Relaxed point defects in K4SnSe4 (Pnma)

Each is one defect in a periodic cell, named by the atoms that it adds and removes. Nearby atoms may have rearranged, and its site needn't be the most stable one. Unless it was free, the lattice is the bulk crystal's, which may come from another functional.

One Se vacancy (K32Se31Sn8, charge +2), relaxed in r2SCAN:
71
Lattice="0 10.2866 -8.3796 0 10.2866 8.3796 14.6896 0 0" pbc="T T T"
Se 6.061 10.795 -7.123
K 10.624 9.758 -7.005
Sn 12.26 12.859 -6.262
Sn 5.425 12.859 -6.016
Se 13.488 10.803 -5.465
K 3.2 9.761 -5.429
Se 9.89 12.86 -5.279
Se 9.936 7.596 -4.525
K 7.364 9.729 -4.231
K 13.547 7.691 -4.081
Se 4.142 12.859 -3.941
K 0.653 12.859 -3.691
Se 4.782 7.774 -3.204
K 11.344 4.631 -2.899
Se 1.308 5.604 -2.937
Se 1.189 9.75 -2.89
K 11.342 10.787 -2.903
K 11.344 14.932 -2.903
Se 1.19 15.968 -2.89
Sn 2.433 7.7 -2.157
Sn 9.753 7.677 -1.979
Sn 9.753 18.04 -1.979
K 4.357 4.831 -1.608
Se 8.581 9.782 -1.267
K 4.002 10.756 -1.264
K 4.003 14.961 -1.264
Se 8.582 15.935 -1.268
Se 8.475 5.648 -1.179
Se 12.102 7.688 -0.991
Se 12.102 18.03 -0.991
Se 12.142 2.572 -0.422
Se 12.186 12.859 -0.384
K 14.41 5.397 -0.126
K 6.194 7.831 -0.097
K 6.194 17.886 -0.098
K 14.41 20.32 -0.125
K 8.636 2.572 -0.011
K 0 10.298 0.071
K 8.507 12.858 0.054
K 0 15.418 0.071
Se 2.666 7.641 0.372
Se 2.668 18.076 0.372
Se 2.552 12.858 1.007
Se 6.129 10.801 1.203
Se 6.129 14.916 1.203
Se 6.063 4.635 1.255
K 10.688 9.82 1.286
K 10.688 15.898 1.286
K 10.624 5.674 1.375
Sn 4.923 12.859 1.975
Sn 12.292 12.859 2.175
K 3.325 9.784 2.834
K 3.325 15.933 2.833
Se 13.489 4.629 2.914
K 3.2 5.669 2.95
Se 13.465 10.795 2.997
Se 13.465 14.922 2.997
Se 9.907 12.859 3.127
Se 9.936 7.836 3.855
K 7.366 5.701 4.147
K 7.529 10.454 4.102
K 1.148 12.858 4.095
K 7.531 15.262 4.102
K 13.548 7.741 4.298
Se 4.854 12.858 4.525
Se 4.783 7.656 5.174
Se 1.308 9.827 5.443
K 11.343 10.8 5.48
Sn 2.435 7.731 6.223
K 4.357 10.599 6.772
Se 8.475 9.782 7.201

One Sn vacancy (K32Se32Sn7, charge -4), loosely relaxed in r2SCAN:
71
Lattice="0 10.2866 -8.3796 0 10.2866 8.3796 14.6896 0 0" pbc="T T T"
Se 6.392 10.352 -7.16
K 10.233 9.89 -6.957
Sn 12.153 12.859 -6.267
K 3.663 10.622 -5.563
Se 13.325 10.77 -5.523
Se 9.873 12.854 -5.107
Se 10.16 7.639 -4.614
K 1.097 12.856 -4.534
K 7.13 10.654 -4.155
K 7.136 15.049 -4.151
K 7.191 5.439 -4.119
K 13.592 7.743 -4.149
Se 4.827 12.856 -3.378
Se 4.799 7.813 -3.183
Se 1.26 5.707 -3.046
Se 1.238 9.832 -3.047
Se 1.24 15.883 -3.048
K 11.308 4.645 -2.929
K 11.457 10.811 -2.899
K 11.457 14.906 -2.899
Sn 2.444 7.769 -2.234
Sn 9.888 7.739 -2.074
Sn 9.888 17.977 -2.069
Se 8.714 9.872 -1.37
Se 8.713 15.842 -1.369
Se 8.559 5.785 -1.267
K 3.933 10.818 -1.19
K 3.931 14.895 -1.192
K 4.057 4.614 -0.985
Se 12.234 7.772 -1.003
Se 12.234 17.944 -0.999
Se 11.863 2.569 -0.416
Se 12.3 12.858 -0.42
K 6.263 7.858 -0.162
K 6.26 17.857 -0.156
K 8.272 12.857 -0.061
K 0.062 0.146 -0.041
K 0.061 5.006 -0.043
K 14.664 10.159 -0.045
K 14.662 15.558 -0.045
K 8.047 2.57 0.29
Se 2.469 7.724 0.312
Se 2.46 17.993 0.316
Se 2.11 2.58 0.689
Se 6.404 5.085 1.225
K 10.673 9.805 1.261
Se 6.102 10.794 1.342
Se 2.541 12.856 1.288
Se 6.1 14.917 1.338
K 10.668 15.909 1.263
K 10.197 5.534 1.444
Sn 12.336 12.858 2.128
Sn 4.923 12.856 2.2
K 3.673 4.814 2.819
K 3.347 16.14 2.846
Se 13.321 4.666 2.854
K 3.351 9.567 2.85
Se 13.52 10.814 2.972
Se 9.935 12.859 3.009
Se 13.518 14.902 2.973
Se 10.165 7.8 3.772
K 13.594 7.689 4.236
K 7.189 9.979 4.263
K 1.247 12.859 4.364
Se 4.914 12.858 4.734
Se 4.797 7.61 5.201
Se 1.262 9.724 5.336
K 11.307 10.781 5.448
Sn 2.443 7.66 6.15
Se 8.556 9.642 7.117
K 4.048 10.821 7.393

One interstitial Se atom (K32Se33Sn8, charge -2), relaxed in r2SCAN:
73
Lattice="0 10.2866 -8.3796 0 10.2866 8.3796 14.6896 0 0" pbc="T T T"
Se 6.084 10.886 -7.22
K 10.484 9.73 -6.986
Sn 12.193 12.727 -6.082
K 3.32 9.8 -5.528
Se 13.359 10.585 -5.422
Se 8.805 7.706 -5.125
Se 9.825 12.767 -5.134
K 7.242 10.398 -4.218
K 1.155 12.72 -4.244
K 13.835 7.7 -3.987
Se 4.706 12.872 -3.823
Se 4.875 7.706 -3.363
Se 1.203 15.916 -2.95
Se 1.392 5.616 -2.828
Se 1.384 9.791 -2.845
K 11.282 14.891 -2.815
K 11.427 4.643 -2.732
K 11.449 10.764 -2.726
Sn 9.687 7.707 -2.586
Sn 2.624 7.708 -2.156
Sn 9.717 17.999 -2.023
Se 8.589 5.631 -1.394
Se 8.604 9.79 -1.397
K 4.229 4.68 -1.319
Se 12.069 7.694 -1.29
K 4.217 10.742 -1.312
K 3.997 14.937 -1.327
Se 8.531 15.925 -1.215
Se 12.085 17.994 -1.048
Se 12.101 2.528 -0.259
Se 12.096 12.885 -0.257
K 6.446 7.718 -0.204
K 14.523 15.496 -0.029
K 14.506 20.446 -0.042
K 8.503 2.691 0.104
K 8.518 12.736 0.1
K 0.123 4.941 0.163
K 0.202 10.385 0.194
Se 3.139 7.745 0.311
K 6.379 18.003 0.272
Se 2.415 17.995 0.421
Se 2.536 2.596 1.017
Se 13.552 7.68 0.96
Se 2.54 12.825 1.022
K 10.932 5.766 1.164
K 10.955 9.633 1.155
Se 6.085 14.834 1.164
Se 6.113 4.695 1.311
Se 6.13 10.741 1.3
K 10.496 15.969 1.395
Sn 4.891 2.628 2.015
Sn 4.898 12.8 2.012
Sn 12.198 12.957 2.296
K 3.273 5.69 2.874
K 3.334 9.736 2.914
K 3.316 15.907 2.853
Se 13.363 15.097 2.97
Se 13.459 4.379 3.206
Se 13.465 11.014 3.194
Se 9.831 12.923 3.253
Se 9.814 7.713 3.816
K 13.495 7.698 4.105
K 1.156 12.976 4.133
K 7.359 5.187 4.208
K 7.441 10.324 4.181
K 7.239 15.312 4.162
Se 4.717 12.825 4.556
Se 4.78 7.698 5.361
Se 1.207 9.77 5.418
K 11.305 10.802 5.572
Sn 2.379 7.701 6.242
K 3.99 10.764 7.054
Se 8.532 9.789 7.156

One interstitial Se atom (K32Se33Sn8, charge -1, atomic moments summing to 0.6 μB), loosely relaxed in r2SCAN:
73
Lattice="0 10.2866 -8.3796 0 10.2866 8.3796 14.6896 0 0" pbc="T T T"
Se 6.09 10.82 -7.18
K 10.565 9.746 -7.016
Sn 12.218 12.765 -6.108
K 3.328 9.782 -5.513
Se 13.401 10.645 -5.435
Se 9.85 12.789 -5.141
Se 9.215 7.707 -4.86
K 13.915 7.704 -4.242
K 7.28 10.362 -4.191
K 1.163 12.74 -4.249
K 7.367 15.452 -4.166
Se 4.751 12.866 -3.815
Se 4.884 7.707 -3.268
Se 1.2 15.925 -2.977
Se 1.361 5.63 -2.853
Se 1.355 9.779 -2.861
K 11.403 4.624 -2.801
K 11.419 10.791 -2.803
K 11.309 14.904 -2.813
Sn 9.573 7.708 -2.32
Sn 2.587 7.707 -2.138
Sn 9.733 17.998 -2.012
Se 12.057 7.707 -1.601
K 4.162 4.645 -1.305
Se 8.56 5.632 -1.27
Se 8.567 9.787 -1.271
K 4.154 10.77 -1.3
K 3.983 14.924 -1.318
Se 8.542 15.934 -1.195
Se 12.105 17.994 -1.046
Se 12.078 2.556 -0.278
Se 12.072 12.861 -0.278
K 6.304 7.713 -0.091
K 14.553 20.489 -0.059
K 14.554 15.463 -0.05
K 6.229 17.998 0.041
K 8.51 2.601 0.129
K 8.516 12.818 0.125
K 0.154 4.994 0.171
K 0.2 10.354 0.194
Se 2.96 7.725 0.364
Se 2.449 17.994 0.397
Se 13.286 7.684 0.81
Se 2.553 2.582 1.028
Se 2.553 12.836 1.033
K 10.848 9.72 1.239
Se 6.09 14.89 1.198
Se 6.137 4.645 1.282
K 10.825 5.673 1.262
Se 6.146 10.781 1.272
K 10.573 15.955 1.365
Sn 4.909 2.588 2.021
Sn 4.912 12.833 2.017
Sn 12.218 12.929 2.271
K 3.327 5.655 2.905
K 3.372 9.765 2.924
K 3.323 15.92 2.866
Se 13.4 15.047 2.956
Se 13.474 4.429 3.175
Se 13.473 10.974 3.165
Se 9.85 12.908 3.243
Se 9.826 7.712 3.828
K 13.483 7.703 4.079
K 1.161 12.951 4.132
K 7.418 10.318 4.194
K 7.276 15.349 4.187
Se 4.76 12.834 4.562
Se 4.783 7.699 5.31
Se 1.209 9.768 5.392
K 11.328 10.794 5.572
Sn 2.385 7.703 6.216
K 3.988 10.775 7.061
Se 8.541 9.777 7.177

One interstitial Sn atom (K32Se32Sn9, charge +4), relaxed in r2SCAN:
73
Lattice="0 10.2866 -8.3796 0 10.2866 8.3796 14.6896 0 0" pbc="T T T"
K 11.926 9.323 -7.52
Se 6.183 10.585 -6.808
Sn 8.704 10.138 -6.509
Se 9.743 12.37 -5.753
K 3.191 9.735 -5.442
Se 13.665 10.888 -5.353
Se 9.474 8.212 -5.012
K 1.227 12.988 -4.255
K 13.802 7.671 -4.199
Se 4.891 13.085 -3.705
K 6.64 10.299 -3.513
Se 4.704 7.698 -3.116
Se 1.265 15.96 -3.004
Se 1.177 9.812 -2.902
K 11.557 4.629 -2.775
Se 1.212 5.622 -2.835
K 11.519 10.754 -2.849
K 11.379 14.636 -2.696
Sn 2.364 7.725 -2.095
Sn 9.654 7.874 -2.013
Sn 9.9 17.744 -1.953
Se 8.498 5.747 -1.529
Se 12.06 7.748 -1.353
Se 12.317 17.5 -1.366
K 4.096 4.656 -1.321
K 3.763 10.899 -1.175
K 3.885 14.982 -1.215
Se 8.498 15.865 -1.177
Se 8.493 9.815 -1.044
Se 12.434 2.3 -0.582
K 8.672 2.682 -0.616
Se 11.981 12.715 -0.247
K 6.081 17.896 -0.102
K 6.031 7.729 -0.028
K 0.021 15.277 -0.025
K 0.576 0.324 0.067
K 14.627 5.343 0.099
K 0.046 10.472 0.071
K 8.465 12.859 0.245
Se 2.505 7.742 0.445
Se 2.625 18.052 0.35
Se 2.939 2.474 1.083
Se 2.455 12.922 1.109
Se 6.061 14.923 1.149
Se 6.511 4.551 1.179
Se 6.03 10.811 1.152
K 10.746 9.84 1.337
K 10.11 5.817 1.419
K 10.531 15.816 1.379
Sn 12.34 2.404 1.906
Sn 4.858 12.887 1.981
Sn 5.187 2.7 2.197
Sn 12.208 12.865 2.289
Se 12.849 4.646 2.839
K 3.418 5.766 2.904
K 3.222 9.879 2.876
Se 13.372 15.005 2.916
K 3.2 15.92 2.887
Se 13.481 10.825 3.008
Se 9.873 12.891 3.356
Se 9.548 8.065 4.019
K 13.739 7.685 4.077
K 7.256 10.5 4.122
K 7.089 15.445 4.076
K 1.061 12.92 4.177
K 7.037 5.56 4.35
Se 4.829 12.898 4.539
Se 4.791 7.86 5.206
Se 1.196 9.816 5.43
K 11.435 10.611 5.411
Sn 2.416 7.769 6.191
K 4.146 10.775 6.931
Se 8.948 9.675 7.687

One interstitial Sn atom (K32Se32Sn9, charge +2), relaxed in r2SCAN:
73
Lattice="0 10.2866 -8.3796 0 10.2866 8.3796 14.6896 0 0" pbc="T T T"
Se 6.15 10.807 -7.106
K 10.645 9.863 -7.039
K 3.36 9.779 -5.47
Se 13.532 11.004 -5.362
Se 9.936 12.965 -5.217
Se 10.196 7.734 -4.501
K 13.593 7.72 -4.378
K 1.21 12.984 -4.343
K 7.473 10.556 -4.171
K 7.204 15.508 -4.106
Se 4.769 12.903 -3.836
Se 1.12 5.612 -3.069
Se 1.119 9.806 -3.041
K 11.475 4.584 -2.865
K 11.451 10.843 -2.876
K 11.401 15.017 -2.918
Se 1.229 15.932 -2.914
Se 4.598 7.706 -2.716
Sn 2.125 7.702 -2.14
Sn 9.839 7.701 -2.021
Sn 9.778 18.003 -1.887
K 4.06 4.602 -1.412
K 4.036 10.805 -1.414
Se 8.682 5.63 -1.268
K 4.04 14.935 -1.289
Se 8.69 9.762 -1.23
Se 8.576 15.919 -1.195
Se 12.381 7.689 -1.11
Se 12.104 18.006 -0.785
Se 12.064 2.413 -0.429
Se 12.059 12.98 -0.413
K 0.132 4.361 -0.274
K 0.088 10.978 -0.227
K 6.2 17.989 -0.085
K 6.436 7.696 0.001
K 8.477 2.558 0.071
K 8.48 12.853 0.072
K 0.022 15.531 0.075
K 14.678 20.435 0.075
Se 2.62 17.979 0.394
Se 1.593 7.661 0.471
Se 2.591 2.541 0.992
Se 2.57 12.861 0.98
Se 6.093 4.689 1.214
Se 6.07 10.71 1.196
Se 6.139 14.878 1.248
Sn 13.672 7.634 1.274
K 10.655 15.859 1.347
K 10.357 5.613 1.487
K 10.453 9.815 1.462
Sn 4.937 2.593 2.004
Sn 4.921 12.808 1.983
Sn 12.254 2.656 2.084
Sn 12.261 12.786 2.112
Se 13.416 4.906 2.605
Se 13.429 10.582 2.688
K 3.225 5.657 2.84
K 3.204 9.747 2.839
K 3.396 15.92 2.926
Se 13.514 14.76 3.003
Se 9.925 12.763 3.161
Se 10.024 7.724 3.948
K 1.184 12.74 4.023
K 7.225 10.173 4.237
K 7.495 15.051 4.176
Se 4.767 12.795 4.525
K 13.535 7.756 4.708
Se 4.776 7.702 5.17
K 11.361 10.711 5.442
Se 1.259 9.805 5.495
Sn 2.452 7.713 6.23
K 4.071 10.77 7.085
Se 8.556 9.79 7.184

One interstitial Sn atom (K32Se32Sn9, charge +3, atomic moments summing to 0.7 μB), relaxed in r2SCAN:
73
Lattice="0 10.2866 -8.3796 0 10.2866 8.3796 14.6896 0 0" pbc="T T T"
K 0.022 10.224 -8.267
Se 6.159 10.862 -7.118
K 10.691 9.927 -7.024
K 3.421 9.791 -5.443
Se 13.592 11.259 -5.348
Se 9.944 13.044 -5.243
Se 10.357 7.714 -4.559
K 13.693 7.704 -4.646
K 1.374 12.986 -4.257
K 7.525 10.786 -4.216
K 7.162 15.585 -4.026
Se 4.813 12.933 -3.812
Se 1.037 5.596 -3.105
Se 1.045 9.81 -3.118
K 11.539 4.611 -2.894
K 11.531 10.81 -2.901
K 11.371 15.037 -2.915
Se 1.228 15.902 -2.865
Se 4.488 7.699 -2.67
Sn 2.009 7.704 -2.173
Sn 9.829 7.711 -2.118
Sn 2.412 17.992 -2.095
Sn 9.788 17.994 -1.794
K 4.089 4.612 -1.395
K 4.095 10.79 -1.397
Se 8.689 5.645 -1.342
Se 12.4 7.718 -1.268
Se 8.679 9.77 -1.341
K 4.049 14.94 -1.25
Se 8.576 15.913 -1.12
Se 12.128 17.995 -0.717
Se 12.076 2.46 -0.466
Se 12.071 12.956 -0.468
K 0.165 4.377 -0.267
K 0.161 11.036 -0.284
K 6.436 7.706 -0.066
K 8.473 2.583 0.029
K 8.469 12.833 0.03
K 6.21 17.992 -0.012
K 0.025 15.473 0.11
Se 1.466 7.712 0.47
Se 2.565 17.99 0.45
Se 2.618 2.611 1.026
Se 2.612 12.803 1.02
Sn 13.543 7.714 1.098
Se 6.127 4.756 1.255
Se 6.123 10.659 1.255
Se 6.155 14.839 1.267
K 10.69 15.78 1.36
K 10.108 5.654 1.547
K 10.115 9.756 1.541
Sn 4.97 2.65 2.02
Sn 12.23 2.805 2.023
Sn 12.226 12.61 2.019
Sn 4.962 12.764 2.018
Se 13.324 5.192 2.49
Se 13.332 10.226 2.486
K 3.214 5.707 2.861
K 3.216 9.709 2.866
K 3.409 15.897 2.943
Se 13.589 14.443 3.028
Se 9.943 12.65 3.137
Se 10.013 7.707 4.042
K 1.365 12.709 4.119
K 7.515 14.908 4.169
K 7.163 10.111 4.35
Se 4.801 12.76 4.565
K 13.538 7.705 4.74
Se 4.744 7.706 5.248
Se 1.226 9.796 5.518
K 11.378 10.662 5.464
K 4.046 10.759 7.132
Se 8.575 9.789 7.258

One interstitial Sn atom (K32Se32Sn9, charge +1, atomic moments summing to 0.6 μB), loosely relaxed in r2SCAN:
73
Lattice="0 10.2866 -8.3796 0 10.2866 8.3796 14.6896 0 0" pbc="T T T"
K 0.018 10.172 -8.239
Se 6.13 10.843 -7.159
K 10.658 9.874 -7.065
K 3.378 9.791 -5.468
Se 13.471 10.978 -5.311
Se 9.919 13.022 -5.246
Se 9.863 7.722 -4.719
K 7.476 10.363 -4.262
K 1.186 12.962 -4.325
K 13.41 7.714 -4.111
Se 4.732 12.884 -3.854
Se 1.134 5.628 -3.082
Se 1.135 9.789 -3.054
Se 4.664 7.709 -2.896
K 11.319 10.913 -2.865
K 11.396 15.028 -2.93
Se 1.233 15.919 -2.854
K 11.339 4.524 -2.849
Sn 2.214 7.701 -2.198
Sn 9.864 7.709 -2.127
Sn 9.765 17.996 -1.899
K 4.066 4.64 -1.411
K 4.058 10.779 -1.415
Se 8.615 5.631 -1.31
Se 8.622 9.784 -1.295
K 4.046 14.911 -1.313
Se 8.564 15.91 -1.202
Se 12.09 17.999 -0.798
Se 12.448 7.682 -0.705
Se 12.104 2.41 -0.411
Se 12.093 12.993 -0.396
K 0.082 4.451 -0.283
K 0.047 10.905 -0.239
K 6.413 7.706 -0.09
K 6.215 17.991 -0.053
K 8.453 2.613 0.056
K 8.451 12.799 0.066
K 0.019 15.507 0.135
Se 1.968 7.666 0.428
Se 2.619 17.988 0.431
Se 2.552 2.549 0.978
Se 2.538 12.85 0.97
Se 6.046 4.715 1.227
Se 6.031 10.691 1.225
Se 6.117 14.849 1.21
K 10.535 9.731 1.349
K 10.659 15.845 1.321
K 10.496 5.688 1.355
Sn 14.063 7.647 1.389
Sn 4.904 2.607 1.988
Sn 4.889 12.799 1.982
Sn 12.262 2.674 2.114
Sn 12.25 12.761 2.136
Se 13.483 4.876 2.684
Se 13.459 10.58 2.732
K 3.23 5.656 2.896
K 3.209 9.739 2.877
K 3.39 15.91 2.915
Se 9.899 12.713 3.145
Se 13.458 14.756 3.064
Se 10.019 7.71 3.939
K 1.167 12.742 4.038
K 7.494 15.302 4.104
K 7.283 5.191 4.226
K 7.279 10.22 4.214
Se 4.727 12.822 4.52
K 13.541 7.734 4.736
Se 4.778 7.704 5.221
K 11.37 10.689 5.44
Se 1.25 9.798 5.534
Sn 2.45 7.709 6.27
K 4.063 10.79 7.064
Se 8.554 9.792 7.175

Se in place of one K atom (K31Se33Sn8, charge +1), relaxed in r2SCAN:
72
Lattice="0 10.2866 -8.3796 0 10.2866 8.3796 14.6896 0 0" pbc="T T T"
K 10.818 9.668 -7.143
Se 6.021 10.749 -7.024
Sn 4.893 12.836 -6.281
Se 13.95 10.802 -6.149
K 3.062 9.668 -5.642
Se 10.215 12.446 -5.181
Se 9.972 7.641 -4.558
K 13.553 7.685 -4.192
K 7.364 9.954 -4.197
K 1.163 12.944 -4.192
Se 4.545 13.023 -3.804
Se 4.698 7.831 -3.158
K 11.281 4.699 -3
Se 1.198 5.718 -2.984
Se 1.097 9.866 -2.975
Se 1.13 16.181 -2.982
K 11.297 14.809 -2.908
K 11.529 10.646 -2.727
Sn 2.332 7.808 -2.181
Sn 9.75 7.669 -2.006
Sn 9.706 17.925 -2.034
Sn 2.402 18.079 -1.942
K 4.095 4.804 -1.46
K 4.015 10.807 -1.34
Se 8.482 15.857 -1.278
Se 8.479 5.642 -1.227
Se 8.598 9.762 -1.237
K 3.92 14.916 -1.203
Se 12.056 17.848 -1.078
Se 12.117 7.695 -1.032
Se 11.879 2.907 -0.454
Se 12.136 12.8 -0.316
K 14.525 5.316 -0.087
K 6.164 7.754 -0.098
K 6.2 17.933 -0.066
K 14.653 15.479 0.023
K 0.044 10.369 0.058
K 8.47 12.771 0.09
K 8.493 2.516 0.206
Se 0.961 0.836 0.307
Se 2.482 7.789 0.361
Se 2.814 17.613 0.478
Se 2.533 2.774 0.851
Se 2.507 12.807 1.078
Se 6.002 4.608 1.21
Se 6.141 14.834 1.204
K 10.633 5.639 1.273
Se 6.051 10.714 1.271
K 10.616 15.815 1.256
K 10.659 9.743 1.363
Sn 12.39 2.585 1.97
Sn 4.895 12.813 2.001
Sn 12.288 12.786 2.229
K 3.229 5.78 2.899
K 3.147 9.879 2.881
Se 13.516 4.598 2.963
Se 13.507 10.719 3.037
Se 13.454 14.874 2.978
K 3.402 15.818 3.01
Se 9.919 12.745 3.194
Se 9.787 7.637 3.791
K 7.457 15.22 4.142
K 7.066 5.455 4.219
K 7.479 10.327 4.162
K 1.079 12.88 4.25
K 13.35 7.698 4.279
Se 4.753 12.901 4.548
Se 4.639 7.957 5.202
K 11.548 10.775 5.724
Se 1.118 10.05 6.279
K 4.341 10.837 6.974
Se 8.571 9.736 7.184

Se in place of one K atom (K31Se33Sn8, charge +3), loosely relaxed in r2SCAN:
72
Lattice="0 10.2866 -8.3796 0 10.2866 8.3796 14.6896 0 0" pbc="T T T"
Se 6.064 10.632 -7.288
K 10.738 9.898 -6.944
K 3.399 9.195 -5.972
Sn 12.759 13.004 -6.02
Se 13.757 10.82 -5.318
Se 10.41 13.147 -5.151
Se 1.712 11.503 -4.554
Se 9.967 7.812 -4.474
K 7.239 9.924 -4.267
K 13.39 7.816 -4.038
Se 4.091 12.388 -4.044
Se 4.89 7.719 -3.334
Se 1.197 5.931 -3.217
Se 0.543 15.538 -3.129
K 11.37 4.779 -2.78
K 11.389 10.904 -2.744
K 11.627 15.07 -2.674
Se 1.382 10.154 -2.595
Sn 2.588 7.791 -2.341
Sn 9.849 18.103 -1.961
Sn 9.756 7.818 -1.93
K 3.86 14.653 -1.365
K 3.976 4.65 -1.344
Se 8.7 15.963 -1.302
Se 8.476 9.86 -1.244
K 4.328 10.691 -1.169
Se 8.625 5.697 -1.134
Se 12.124 7.919 -0.922
Se 12.188 18.148 -0.925
K 6.226 17.837 -0.377
K 0.006 5.754 -0.207
Se 11.994 12.897 -0.178
Se 12.726 3.042 -0.118
K 6.238 7.645 -0.015
Se 2.191 17.439 -0.02
K 14.554 15.081 0.115
K 8.369 2.656 0.236
Se 2.67 7.781 0.185
K 8.517 12.943 0.174
K 14.629 10.564 0.28
Se 2.394 2.37 0.709
Se 2.583 12.693 1.075
Se 6.052 14.887 1.153
K 10.799 5.769 1.345
Se 5.892 4.468 1.414
K 10.537 9.959 1.372
Se 6.258 10.756 1.384
K 10.63 16.051 1.377
Sn 4.68 2.31 1.784
Sn 4.955 12.798 2.052
Sn 12.149 12.99 2.373
K 2.876 5.18 2.736
K 3.43 9.646 2.782
K 3.303 15.754 2.756
Se 14.184 4.979 3.094
Se 13.429 15.025 3.089
Se 13.345 10.949 3.188
Se 9.806 13.033 3.364
Se 9.93 7.856 3.864
K 7.459 5.53 4.089
K 1.144 12.91 4.162
K 7.38 15.406 4.183
K 13.219 7.958 4.311
K 7.593 10.632 4.288
Se 4.789 12.908 4.591
Se 4.472 7.163 4.955
Se 1.163 9.621 5.173
K 11.364 11.06 5.758
Sn 2.167 7.484 5.876
K 4.001 10.65 6.817
Se 8.61 9.836 7.277
K 0.036 10.187 8.267

Se in place of one K atom (K31Se33Sn8, charge -1), loosely relaxed in r2SCAN:
72
Lattice="0 10.2866 -8.3796 0 10.2866 8.3796 14.6896 0 0" pbc="T T T"
K 10.796 9.709 -7.115
Se 6.098 10.815 -7.125
Sn 12.178 12.791 -6.151
K 3.305 9.823 -5.583
Se 13.531 10.832 -5.345
Se 9.83 12.701 -5.161
Se 9.858 7.69 -4.64
K 1.321 13.164 -4.58
K 7.376 10.386 -4.21
K 13.591 7.695 -4.146
Se 4.778 12.829 -3.856
Se 4.826 7.706 -3.316
Se 1.244 9.809 -3.043
Se 1.403 16.06 -2.989
Se 1.222 5.636 -2.938
K 11.224 14.847 -2.936
K 11.48 4.586 -2.771
K 11.425 10.729 -2.841
Sn 2.463 7.735 -2.297
Sn 9.764 7.673 -2.086
Sn 9.748 17.938 -2.087
Sn 2.499 18.159 -1.942
K 4.047 10.769 -1.369
K 4.169 14.969 -1.413
K 4.022 4.714 -1.275
Se 8.576 5.604 -1.296
Se 8.578 9.735 -1.252
Se 8.518 15.891 -1.286
Se 12.139 17.869 -1.165
Se 12.121 7.674 -1.099
Se 12.058 12.855 -0.356
Se 12.026 2.416 -0.318
K 6.179 7.673 -0.158
K 14.571 15.356 -0.058
K 0.216 10.264 0.025
K 0.091 0.155 0.065
K 8.527 2.477 0.117
K 8.469 12.782 0.09
Se 2.73 7.771 0.223
K 0.43 5.226 0.337
K 6.472 18.021 0.28
Se 2.117 17.889 0.539
Se 2.608 2.453 0.826
Se 2.534 12.893 0.916
Se 6.227 4.587 1.115
Se 6.119 14.842 1.177
K 10.559 5.582 1.312
K 10.715 9.71 1.26
Se 6.063 10.717 1.269
K 10.63 15.862 1.274
Sn 4.893 2.653 1.978
Sn 4.858 12.804 1.975
Sn 12.242 12.817 2.185
Se 13.28 4.632 2.938
Se 13.472 10.753 2.918
K 3.299 15.882 2.865
K 3.481 9.288 3.01
Se 13.451 14.878 2.958
Se 1.961 6.362 3.12
Se 9.898 12.807 3.204
Se 9.753 7.722 3.747
K 1.21 12.823 4.041
K 13.751 7.705 4.144
K 6.925 5.407 4.171
K 7.484 10.411 4.182
K 7.287 15.441 4.161
Se 4.761 12.963 4.509
Se 1.325 9.874 5.507
K 11.466 10.678 5.516
Se 4.938 7.865 5.781
K 4.259 10.926 6.977
Se 8.649 9.741 7.157

Se in place of one K atom (K31Se33Sn8, charge -3), loosely relaxed in r2SCAN:
72
Lattice="0 10.2866 -8.3796 0 10.2866 8.3796 14.6896 0 0" pbc="T T T"
Se 6.234 10.917 -7.24
K 10.842 9.782 -7.129
Se 13.665 10.829 -5.673
K 3.41 10.019 -5.529
Se 10.076 12.817 -5.339
Se 9.93 7.744 -4.692
K 1.365 13.319 -4.689
K 7.521 10.448 -4.326
K 13.661 7.76 -4.214
Se 4.932 12.869 -3.942
Se 4.947 7.747 -3.446
Se 1.342 5.646 -3.162
Se 1.291 9.859 -3.019
K 11.921 10.976 -2.82
K 11.888 14.753 -2.8
K 11.406 4.722 -2.731
Se 1.26 15.971 -2.7
Sn 2.552 7.771 -2.448
Sn 9.861 7.841 -2.148
Se 14.443 12.855 -2.147
Sn 9.753 17.884 -2.088
K 4.146 4.795 -1.372
Se 8.67 9.899 -1.365
K 3.985 14.855 -1.429
Se 8.637 5.805 -1.287
K 3.857 10.946 -1.345
Se 8.543 15.832 -1.336
Se 12.212 7.792 -1.152
Se 12.135 17.88 -1.151
Se 12.221 2.494 -0.534
K 6.226 7.827 -0.297
K 8.639 2.549 -0.099
K 0.338 5.283 -0.108
K 0.057 10.57 -0.034
Se 11.499 12.862 0.018
K 6.224 18.005 0.02
Se 2.799 7.662 0.092
K 8.314 12.815 0.149
K 14.643 15.009 0.076
Se 2.722 18.303 0.365
Se 2.734 2.623 0.739
Se 6.37 4.693 1.058
Se 2.558 12.872 1.136
K 10.705 9.741 1.21
Se 6.063 14.888 1.19
K 10.627 15.914 1.223
Se 6.036 10.745 1.258
K 10.466 5.622 1.413
Sn 5.034 2.737 1.883
Sn 12.405 2.598 2.011
Sn 4.903 12.835 2.114
Sn 11.938 12.844 2.469
Se 13.408 4.834 2.605
K 3.336 16.047 2.681
K 3.432 9.349 2.771
Se 13.317 10.794 3.019
Se 13.299 14.883 3.077
Se 9.677 12.86 3.68
Se 9.752 7.804 3.751
K 1.072 12.849 4.105
K 7.376 15.469 4.15
K 7.023 5.406 4.156
K 13.737 7.695 4.272
K 7.362 10.311 4.251
Se 5.002 12.93 4.642
Se 4.965 7.814 5.327
Se 1.388 9.843 5.259
K 11.348 10.639 5.564
Sn 2.536 7.766 6.188
K 4.201 10.773 6.981
Se 8.619 9.656 7.221
K 0.285 10.439 8.218
